Relaxed structures from a DFT study of these cases:
- MoO2Cl2 adsorbed on a full inhibitor layer of butanethiol (bound by BuSH → C4H9S* + ½ H2; 5.4 per nm²) on bare Pt(111)
- the reaction MoO2Cl2 → MoO2Cl* + Cl* at a full inhibitor layer of butanethiol (bound by BuSH → C4H9S* + ½ H2; 5.4 per nm²) on bare Pt(111)
- the reaction [C4H9S]* + MoO2Cl2 → Cl* + [C4H9S]MoO2Cl at a full inhibitor layer of butanethiol (bound by BuSH → C4H9S* + ½ H2; 5.4 per nm²) on bare Pt(111)
- MoO2Cl2 adsorbed on a full inhibitor layer of butanethiol (bound by BuSH → C4H9S* + ½ H2; 5.4 per nm²), less one molecule per cell, on bare Pt(111)
- the reaction [C4H9S]* + MoO2Cl2 → Cl* + [C4H9S]MoO2Cl at a full inhibitor layer of butanethiol (bound by BuSH → C4H9S* + ½ H2; 5.4 per nm²), less one molecule per cell, on bare Pt(111)

They can include metastable forms and reference structures, such as a clean host or a free molecule. Learned potentials proposed many of the starting structures, and made any amorphous part.

A slab (C32Cl2H72MoO2Pt100S8), relaxed in r2SCAN+rVV10 with the first 50 atoms held:
217
Lattice="13.878 0 0 -6.939 12.0187 0 0 0 30" pbc="T T F"
Pt 0 1.602 6
Pt 2.776 1.602 6
Pt 5.551 1.602 6
Pt 8.327 1.602 6
Pt 11.102 1.602 6
Pt -1.388 4.006 6
Pt 1.388 4.006 6
Pt 4.163 4.006 6
Pt 6.939 4.006 6
Pt 9.715 4.006 6
Pt -2.776 6.41 6
Pt 0 6.41 6
Pt 2.776 6.41 6
Pt 5.551 6.41 6
Pt 8.327 6.41 6
Pt -4.163 8.814 6
Pt -1.388 8.814 6
Pt 1.388 8.814 6
Pt 4.163 8.814 6
Pt 6.939 8.814 6
Pt -5.551 11.217 6
Pt -2.776 11.217 6
Pt 0 11.217 6
Pt 2.776 11.217 6
Pt 5.551 11.217 6
Pt 1.388 0.801 8.266
Pt 4.163 0.801 8.266
Pt 6.939 0.801 8.266
Pt 9.715 0.801 8.266
Pt 12.49 0.801 8.266
Pt 0 3.205 8.266
Pt 2.776 3.205 8.266
Pt 5.551 3.205 8.266
Pt 8.327 3.205 8.266
Pt 11.102 3.205 8.266
Pt -1.388 5.609 8.266
Pt 1.388 5.609 8.266
Pt 4.163 5.609 8.266
Pt 6.939 5.609 8.266
Pt 9.715 5.609 8.266
Pt -2.776 8.012 8.266
Pt 0 8.012 8.266
Pt 2.776 8.012 8.266
Pt 5.551 8.012 8.266
Pt 8.327 8.012 8.266
Pt -4.163 10.416 8.266
Pt -1.388 10.416 8.266
Pt 1.388 10.416 8.266
Pt 4.163 10.416 8.266
Pt 6.939 10.416 8.266
Pt -1.359 2.379 10.468
Pt 4.144 2.39 10.473
Pt 6.987 2.411 10.547
Pt 9.714 2.428 10.55
Pt -2.767 4.811 10.493
Pt 0.034 4.806 10.478
Pt 2.774 4.826 10.503
Pt 5.558 4.81 10.5
Pt 8.325 4.789 10.502
Pt -4.152 7.21 10.492
Pt 1.434 7.233 10.53
Pt 6.897 7.216 10.516
Pt 0.017 9.554 10.548
Pt 8.32 9.582 10.5
Pt -4.158 12.015 10.501
Pt -1.38 11.976 10.472
Pt 1.411 11.999 10.493
Pt 4.172 11.969 10.513
Pt 6.93 11.999 10.506
Pt -1.418 7.232 10.591
Pt -2.788 9.623 10.611
Pt 2.816 9.617 10.621
Pt 1.404 2.389 10.66
Pt 4.174 7.221 10.677
Pt 5.564 9.603 10.68
Pt 5.568 1.579 12.669
Pt 11.103 1.591 12.69
Pt 4.148 3.935 12.699
Pt -1.342 3.967 12.685
Pt 8.328 6.314 12.658
Pt 0.01 6.408 12.738
Pt -5.54 11.181 12.694
Pt -0.018 11.171 12.725
Pt -4.077 8.802 12.827
Pt 0.049 1.606 12.878
Pt 2.774 1.579 12.937
Pt 8.296 1.563 12.874
Pt 1.396 3.938 12.897
Pt 6.942 3.914 12.888
Pt 9.758 3.918 12.88
Pt -2.679 6.37 12.86
Pt 2.85 6.395 12.916
Pt 5.545 6.374 12.942
Pt 1.428 8.791 12.914
Pt 6.923 8.809 12.914
Pt -2.758 11.186 12.865
Pt 2.787 11.183 12.905
Pt 5.567 11.152 12.935
Pt -1.351 8.798 13.008
Pt 4.187 8.797 13.153
S 8.432 8.175 14.507
S 12.8 0.668 14.59
S 1.645 5.409 14.607
S 8.695 0.24 14.686
S 3.505 0.36 14.721
S 5.924 4.899 14.67
S 10.343 5.216 14.663
H 5.771 1.174 15.047
S -1.535 9.309 15.21
Cl 1.676 8.746 15.277
H 11.808 3.438 15.45
H 9.718 2.226 15.548
H 8.019 5.72 15.518
H -5.968 11.757 15.455
C 4.862 1.183 15.661
H 2.86 3.629 15.708
H -1.353 5.045 15.674
Mo 4.237 8.91 15.653
H 4.543 2.223 15.771
C -2.271 4.461 15.778
C 0.064 0.13 15.913
C 9.66 1.206 15.933
H -2.401 7.194 15.854
H -0.628 7.18 15.88
O 5.829 8.363 15.926
H -4.342 9.813 15.862
H 10.66 0.774 15.973
C 2.597 4.647 16.002
C 7.063 5.479 15.976
C -5.229 9.195 16.029
H 3.504 5.241 16.121
H 7.752 9.8 16.099
O 4.244 10.541 16.108
C -1.515 7.759 16.155
H 6.593 6.401 16.326
H 6.448 11.345 16.401
H 1.286 1.767 16.564
H -0.433 2.057 16.732
H 7.586 3.515 16.685
C 0.344 1.294 16.858
H -1.411 11.541 16.856
C 5.099 0.519 17.008
H 0.835 4.073 17.088
C 7.219 4.464 17.092
H 7.904 1.414 17.156
C 11.026 4.534 17.185
C 1.706 4.72 17.23
H -4.198 7.676 17.159
C 8.78 8.294 17.243
C 8.953 1.12 17.276
H 5.21 3.718 17.329
H 10.203 3.817 17.273
H 10.574 5.522 17.336
H 1.329 5.745 17.322
H 7.925 7.617 17.287
H 1.666 11.014 17.292
H -3.811 11.797 17.431
H 5.865 1.116 17.516
Cl 3.484 7.698 17.556
H 8.016 4.844 17.746
C -1.542 8.047 17.654
C 3.868 0.437 17.898
H 9.402 1.875 17.936
C 5.96 4.251 17.923
H 0.564 7.728 17.926
H -2.287 8.823 17.868
H 0.113 9.41 17.894
H 3.395 1.425 17.952
C 2.091 11.778 17.953
H -1.34 3.328 18.141
H 5.523 5.23 18.15
H 3.14 11.503 18.086
H -1.044 5.05 18.223
H -1.905 7.14 18.156
C 0.38 0.874 18.328
C -1.833 4.294 18.291
C -0.203 8.43 18.266
H 5.571 11.585 18.317
H 1.11 0.068 18.459
H 2.787 3.317 18.464
C 2.433 4.353 18.519
C -5.056 9.111 18.53
H -4.257 9.856 18.468
H 3.322 4.982 18.611
H 7.883 9.669 18.621
H 12.162 1.229 18.777
C 12.902 0.428 18.864
H 0.751 1.717 18.92
H 6.713 2.535 19.03
C 6.231 3.499 19.218
H 0.303 11.953 19.177
H -2.257 10.982 19.259
C 1.375 11.771 19.296
C -2.74 11.962 19.298
H 0.659 3.912 19.696
C -2.478 4.335 19.669
C 1.551 4.54 19.746
H -3.888 7.716 19.705
H 4.885 0.627 19.803
H 5.309 3.31 19.772
H 10.633 3.561 19.765
H -2.961 5.3 19.844
H 1.219 5.579 19.825
H 8.244 7.481 19.837
C 9.03 8.236 19.758
C -0.259 8.428 19.787
H 1.492 10.813 19.802
H 12.964 0.15 19.918
H 6.898 4.072 19.868
H -3.636 11.869 19.916
H 8.711 0.53 19.955
H -0.597 7.456 20.161
H 0.721 8.627 20.224
H -0.954 9.182 20.166
H -1.745 4.179 20.462
H 2.086 4.288 20.664
H -4.857 8.826 20.677

A slab (C32H72Pt100S8), relaxed in r2SCAN+rVV10 with the first 50 atoms held:
212
Lattice="13.878 0 0 -6.939 12.0187 0 0 0 27.5" pbc="T T F"
Pt 0 1.602 6
Pt 2.776 1.602 6
Pt 5.551 1.602 6
Pt 8.327 1.602 6
Pt 11.102 1.602 6
Pt -1.388 4.006 6
Pt 1.388 4.006 6
Pt 4.163 4.006 6
Pt 6.939 4.006 6
Pt 9.715 4.006 6
Pt -2.776 6.41 6
Pt 0 6.41 6
Pt 2.776 6.41 6
Pt 5.551 6.41 6
Pt 8.327 6.41 6
Pt -4.163 8.814 6
Pt -1.388 8.814 6
Pt 1.388 8.814 6
Pt 4.163 8.814 6
Pt 6.939 8.814 6
Pt -5.551 11.217 6
Pt -2.776 11.217 6
Pt 0 11.217 6
Pt 2.776 11.217 6
Pt 5.551 11.217 6
Pt 1.388 0.801 8.266
Pt 4.163 0.801 8.266
Pt 6.939 0.801 8.266
Pt 9.715 0.801 8.266
Pt 12.49 0.801 8.266
Pt 0 3.205 8.266
Pt 2.776 3.205 8.266
Pt 5.551 3.205 8.266
Pt 8.327 3.205 8.266
Pt 11.102 3.205 8.266
Pt -1.388 5.609 8.266
Pt 1.388 5.609 8.266
Pt 4.163 5.609 8.266
Pt 6.939 5.609 8.266
Pt 9.715 5.609 8.266
Pt -2.776 8.012 8.266
Pt 0 8.012 8.266
Pt 2.776 8.012 8.266
Pt 5.551 8.012 8.266
Pt 8.327 8.012 8.266
Pt -4.163 10.416 8.266
Pt -1.388 10.416 8.266
Pt 1.388 10.416 8.266
Pt 4.163 10.416 8.266
Pt 6.939 10.416 8.266
Pt -0.006 0.011 10.492
Pt 2.793 0.008 10.492
Pt -1.365 2.378 10.493
Pt 4.173 2.406 10.477
Pt -2.746 4.815 10.507
Pt 0.049 4.793 10.496
Pt 2.792 4.804 10.514
Pt 5.597 4.795 10.506
Pt 8.359 4.782 10.508
Pt 1.404 7.205 10.468
Pt 4.208 7.217 10.52
Pt 6.95 7.212 10.503
Pt 9.714 7.204 10.531
Pt -5.535 9.596 10.519
Pt -0.029 9.564 10.505
Pt 2.802 9.648 10.55
Pt -1.383 11.961 10.492
Pt 4.147 12.006 10.518
Pt 1.426 2.409 10.641
Pt 7.014 2.397 10.562
Pt 9.746 2.407 10.616
Pt -1.435 7.227 10.633
Pt 5.604 9.614 10.613
Pt 1.36 11.974 10.552
Pt -2.817 9.603 10.662
Pt 5.555 1.537 12.657
Pt -1.279 3.996 12.694
Pt 4.213 4.024 12.74
Pt 8.432 6.441 12.694
Pt -5.558 11.229 12.68
Pt 11.036 1.632 12.795
Pt 0.17 1.684 12.84
Pt 0.084 6.359 12.793
Pt 2.785 6.427 12.784
Pt 5.445 6.484 12.797
Pt 1.425 8.726 12.753
Pt -0.03 11.084 12.849
Pt 5.531 11.102 12.818
Pt 8.272 1.483 12.925
Pt 2.83 1.666 12.894
Pt 6.955 3.79 12.864
Pt 9.785 3.968 12.894
Pt -2.647 6.385 12.941
Pt 4.106 8.788 12.854
Pt 6.929 8.841 12.939
Pt -2.817 11.21 12.873
Pt 1.491 4.064 13.003
Pt -1.322 8.679 12.984
Pt -4.088 8.849 12.966
Pt 2.762 11.127 12.96
S 6.882 5.546 14.215
S 12.574 0.779 14.27
S 3.512 0.474 14.716
S 10.341 5.261 14.727
S 8.376 8.513 14.725
S 8.72 0.349 14.841
S -0.818 9.989 14.775
H -1.318 4.315 15.033
H 5.832 1.028 15.209
S 1.604 4.641 15.201
H 1.498 9.516 15.333
H -5.283 10.844 15.4
H 4.726 2.384 15.484
C 4.868 1.311 15.642
H 10.549 1.79 15.561
H 1.191 2.295 15.604
H 5.599 10.174 15.595
C -2.11 4.664 15.71
H 8.97 2.508 15.795
H 0.415 8.184 15.776
C 0.535 9.271 15.792
C 9.545 1.587 15.931
C -5.433 9.894 15.916
C 12.739 0.233 16.03
H 5.329 5.221 15.973
C 6.315 5.697 15.956
H 4.089 10.939 15.962
H -1.686 6.742 16.059
H 6.187 6.775 16.085
H -0.059 0.189 16.191
C 1.624 3.102 16.198
H 11.404 3.812 16.293
C 5.14 10.908 16.268
H 2.667 2.841 16.402
H 7.46 9.897 16.384
H -3.371 9.806 16.524
H 12.326 1.035 16.648
C -1.618 5.794 16.607
H 7.376 4.026 16.783
H 8.287 5.532 16.779
H -0.549 5.635 16.79
C 7.292 5.107 16.95
C -4.36 9.624 16.96
C 4.786 0.928 17.108
H 0.434 10.942 17.134
C 0.415 9.847 17.194
H -1.872 11.894 17.221
H -0.206 3.383 17.289
H 4.396 8.517 17.29
H -4.387 8.565 17.25
C 9.529 1.128 17.378
H 10.02 0.155 17.476
H 3.752 1.015 17.457
H 6.681 1.845 17.538
C 0.866 3.298 17.503
H 6.144 8.502 17.472
H -0.555 9.572 17.626
H 8.495 0.971 17.706
H -3.43 6.055 17.742
H 2.495 9.671 17.66
C 5.268 10.461 17.728
H 5.298 2.837 17.94
C -2.362 5.892 17.932
C 5.223 8.943 17.862
H -4.58 11.544 17.886
H 0.886 1.204 17.99
C 5.677 1.809 17.974
H 11.247 2.269 18.003
H 1.161 4.246 17.971
H 9.731 3.125 18.141
H 1.549 8.274 18.129
C 1.54 9.37 18.103
C -4.578 10.495 18.194
H 6.207 10.837 18.151
C 10.197 2.146 18.296
H -1.925 7.973 18.322
H 4.472 10.915 18.327
C 6.843 5.382 18.385
C 1.1 2.156 18.487
H -2.286 4.931 18.457
H 5.806 5.05 18.513
H 6.837 6.464 18.554
H -5.578 10.293 18.595
H 2.163 2.124 18.757
C -1.81 7.003 18.811
H 5.12 8.631 18.904
H -2.532 10.432 18.919
H -0.743 6.854 19
H 7.744 3.621 19.262
H 8.766 5.053 19.337
C -3.548 10.273 19.29
C 5.743 1.319 19.414
C 7.734 4.702 19.415
H 6.189 0.323 19.464
H -0.812 2.281 19.496
C 1.421 9.929 19.513
H 1.452 11.022 19.502
C 0.252 2.277 19.744
H -3.6 9.251 19.672
H 4.742 1.25 19.847
C 10.12 1.758 19.765
H -2.318 7.055 19.776
H 10.633 0.81 19.948
H 6.333 1.985 20.046
H 0.475 9.63 19.973
H 9.081 1.637 20.082
H -3.704 10.954 20.13
H 2.231 9.579 20.157
H 0.469 3.206 20.276
H 0.429 1.447 20.432
H 10.578 2.516 20.403
H 7.389 4.892 20.433

A slab (C28ClH63Pt100S7), relaxed in r2SCAN+rVV10 with the first 50 atoms held:
199
Lattice="13.878 0 0 -6.939 12.0187 0 0 0 30" pbc="T T F"
Pt 0 1.602 6
Pt 2.776 1.602 6
Pt 5.551 1.602 6
Pt 8.327 1.602 6
Pt 11.102 1.602 6
Pt -1.388 4.006 6
Pt 1.388 4.006 6
Pt 4.163 4.006 6
Pt 6.939 4.006 6
Pt 9.715 4.006 6
Pt -2.776 6.41 6
Pt 0 6.41 6
Pt 2.776 6.41 6
Pt 5.551 6.41 6
Pt 8.327 6.41 6
Pt -4.163 8.814 6
Pt -1.388 8.814 6
Pt 1.388 8.814 6
Pt 4.163 8.814 6
Pt 6.939 8.814 6
Pt -5.551 11.217 6
Pt -2.776 11.217 6
Pt 0 11.217 6
Pt 2.776 11.217 6
Pt 5.551 11.217 6
Pt 1.388 0.801 8.266
Pt 4.163 0.801 8.266
Pt 6.939 0.801 8.266
Pt 9.715 0.801 8.266
Pt 12.49 0.801 8.266
Pt 0 3.205 8.266
Pt 2.776 3.205 8.266
Pt 5.551 3.205 8.266
Pt 8.327 3.205 8.266
Pt 11.102 3.205 8.266
Pt -1.388 5.609 8.266
Pt 1.388 5.609 8.266
Pt 4.163 5.609 8.266
Pt 6.939 5.609 8.266
Pt 9.715 5.609 8.266
Pt -2.776 8.012 8.266
Pt 0 8.012 8.266
Pt 2.776 8.012 8.266
Pt 5.551 8.012 8.266
Pt 8.327 8.012 8.266
Pt -4.163 10.416 8.266
Pt -1.388 10.416 8.266
Pt 1.388 10.416 8.266
Pt 4.163 10.416 8.266
Pt 6.939 10.416 8.266
Pt 4.175 2.43 10.522
Pt 12.503 2.375 10.486
Pt -2.761 4.809 10.51
Pt 0.031 4.807 10.459
Pt 2.81 4.816 10.501
Pt 5.58 4.783 10.549
Pt 8.343 4.768 10.505
Pt 1.399 7.207 10.462
Pt 4.208 7.223 10.535
Pt 6.943 7.202 10.501
Pt 9.703 7.185 10.542
Pt -0.033 9.563 10.503
Pt 8.339 9.586 10.509
Pt -4.14 12.017 10.485
Pt -1.382 11.972 10.498
Pt 4.136 12.004 10.525
Pt 6.917 12.011 10.488
Pt 1.419 2.369 10.576
Pt 7.004 2.387 10.584
Pt 9.734 2.403 10.623
Pt -1.448 7.221 10.636
Pt -2.809 9.597 10.628
Pt 5.593 9.61 10.616
Pt 2.792 9.651 10.552
Pt 1.357 11.976 10.563
Pt 5.548 1.518 12.703
Pt -1.282 3.988 12.689
Pt 8.408 6.398 12.699
Pt -5.577 11.222 12.669
Pt 11.03 1.639 12.795
Pt 0.166 1.682 12.813
Pt 1.433 4.065 12.783
Pt 0.084 6.349 12.81
Pt 2.744 6.43 12.787
Pt 5.417 6.5 12.813
Pt 1.409 8.726 12.75
Pt 5.517 11.094 12.833
Pt -2.835 11.195 12.85
Pt 2.817 1.663 12.878
Pt 6.943 3.764 12.88
Pt 4.149 4.036 12.878
Pt 9.772 3.976 12.911
Pt -4.081 8.829 12.902
Pt 4.081 8.798 12.861
Pt 6.921 8.838 12.926
Pt -0.044 11.077 12.853
Pt 8.269 1.474 12.963
Pt -2.645 6.36 12.955
Pt -1.329 8.663 12.974
Pt 2.754 11.131 12.981
S 6.894 5.553 14.186
S 12.612 0.778 14.261
S 3.41 0.395 14.682
S 8.41 8.484 14.656
S 10.381 5.241 14.771
S -0.823 9.962 14.769
S 8.756 0.318 14.861
H -1.655 3.693 15.026
Cl 3.818 4.338 15.211
H 5.718 0.718 15.34
H -0.727 6.025 15.32
H 1.499 9.531 15.297
H 10.698 1.569 15.641
H -5.151 10.722 15.602
C 4.756 1.052 15.736
H 4.693 2.14 15.668
C -2.117 4.443 15.683
H 0.458 8.154 15.69
H 5.799 10.225 15.708
H 9.2 2.46 15.794
C 0.549 9.24 15.755
H 0.205 0.26 16.043
C 12.991 0.304 16.006
C 9.664 1.485 15.967
H 0.555 4.03 15.996
C 6.929 5.851 15.994
C -5.297 9.715 15.992
H 7.802 6.499 16.117
C -1.068 5.422 16.174
H 6.018 6.421 16.184
H 4.33 11.032 16.154
H 7.718 3.893 16.437
H 1.601 6.227 16.426
C 5.403 11.002 16.372
H 11.278 3.922 16.516
H -3.205 9.598 16.485
H 7.63 9.663 16.522
H 12.654 1.138 16.627
C 0.129 4.684 16.767
H 6.044 4.137 16.92
C 7.022 4.62 16.87
H -1.5 6.116 16.906
H -4.114 8.159 16.896
C -4.161 9.257 16.899
C 4.535 0.566 17.16
C 0.445 9.743 17.186
H 0.271 10.827 17.18
H -2.241 11.503 17.211
C 1.202 5.643 17.26
C 9.547 1.049 17.417
H 2.553 9.93 17.448
H 9.946 0.037 17.539
H 3.496 0.75 17.457
H -0.205 4.036 17.589
H 6.118 8.547 17.567
H 8.49 0.991 17.701
H 6.488 1.249 17.716
H 2.042 5.108 17.705
H -0.42 9.285 17.679
H 4.411 8.855 17.834
C 5.647 10.646 17.84
H 1.926 8.373 17.938
H 0.796 6.332 18.007
C 1.718 9.447 17.968
C 5.471 1.286 18.121
H 11.332 2.053 18.096
H 5.197 2.344 18.144
C 5.414 9.167 18.128
H 6.674 10.912 18.114
H 9.874 3.009 18.247
H 8.567 5.332 18.18
C 7.509 5.051 18.257
C -4.342 9.733 18.337
C 10.272 1.996 18.37
H -4.408 10.826 18.361
H 5.001 11.261 18.477
H 6.977 5.959 18.562
H -5.302 9.357 18.713
H -2.255 9.647 18.907
H 7.716 3.019 18.99
H -3.152 8.168 19.245
H 5.543 8.942 19.189
C -3.217 9.259 19.246
C 7.322 3.981 19.323
C 1.649 9.929 19.408
C 5.449 0.703 19.525
H 6.264 3.837 19.547
H 1.451 11.004 19.452
H -1.147 11.684 19.523
C 10.147 1.562 19.824
H 4.438 0.715 19.94
H 2.584 9.74 19.941
H 10.583 0.571 19.976
H 0.846 9.424 19.953
H 9.099 1.507 20.129
H 6.095 1.266 20.203
H 7.829 4.249 20.252
H -3.363 9.588 20.276
H 10.654 2.258 20.494
